Relaxed crystal structures

ZnGaPS (R3m), relaxed in HSE06:
{"group": "R3m", "cell": {"a": 3.851, "c": 18.92}, "sites": [["Zn", "3a", 0, 0, 0], ["Ga", "3a", 0, 0, 0.4975], ["P", "3a", 0, 0, 0.1246], ["S", "3a", 0, 0, 0.6217]]}

ZnGa2Se4 (I-4), relaxed in HSE06:
{"group": "I-4", "cell": {"a": 5.596, "c": 10.955}, "sites": [["Zn", "2a", 0, 0, 0], ["Ga", "2b", 0, 0, 0.5], ["Ga", "2c", 0, 0.5, 0.25], ["Se", "8g", 0.2366, 0.2548, 0.6322]]}

ZnGa4As4S (R3m), relaxed in HSE06:
{"group": "R3m", "cell": {"a": 3.993, "c": 48.813}, "sites": [["Zn", "3a", 0, 0, 0], ["Ga", "3a", 0, 0, 0.1994], ["Ga", "3a", 0, 0, 0.3979], ["Ga", "3a", 0, 0, 0.6002], ["Ga", "3a", 0, 0, 0.7986], ["As", "3a", 0, 0, 0.1486], ["As", "3a", 0, 0, 0.5494], ["As", "3a", 0, 0, 0.7478], ["As", "3a", 0, 0, 0.9503], ["S", "3a", 0, 0, 0.3504]]}

ZnGaAsS (R3m), relaxed in HSE06:
{"group": "R3m", "cell": {"a": 3.941, "c": 19.245}, "sites": [["Zn", "3a", 0, 0, 0], ["Ga", "3a", 0, 0, 0.4971], ["As", "3a", 0, 0, 0.8728], ["S", "3a", 0, 0, 0.3749]]}

ZnGaAsS (R3m), relaxed in HSE06:
{"group": "R3m", "cell": {"a": 3.942, "c": 76.974}, "sites": [["Zn", "3a", 0, 0, 0], ["Zn", "3a", 0, 0, 0.8793], ["Zn", "3a", 0, 0, 0.2528], ["Zn", "3a", 0, 0, 0.6263], ["Ga", "3a", 0, 0, 0.3759], ["Ga", "3a", 0, 0, 0.7523], ["Ga", "3a", 0, 0, 0.1288], ["Ga", "3a", 0, 0, 0.5052], ["As", "3a", 0, 0, 0.0319], ["As", "3a", 0, 0, 0.4083], ["As", "3a", 0, 0, 0.7848], ["As", "3a", 0, 0, 0.1613], ["S", "3a", 0, 0, 0.5358], ["S", "3a", 0, 0, 0.9092], ["S", "3a", 0, 0, 0.2827], ["S", "3a", 0, 0, 0.6563]]}

ZnGaPS (Pmm2), relaxed in HSE06:
{"group": "Pmm2", "cell": {"a": 3.853, "b": 3.891, "c": 5.432}, "sites": [["Zn", "1a", 0, 0, 0], ["Ga", "1d", 0.5, 0.5, 0.4733], ["P", "1b", 0, 0.5, 0.2362], ["S", "1c", 0.5, 0, 0.7316]]}
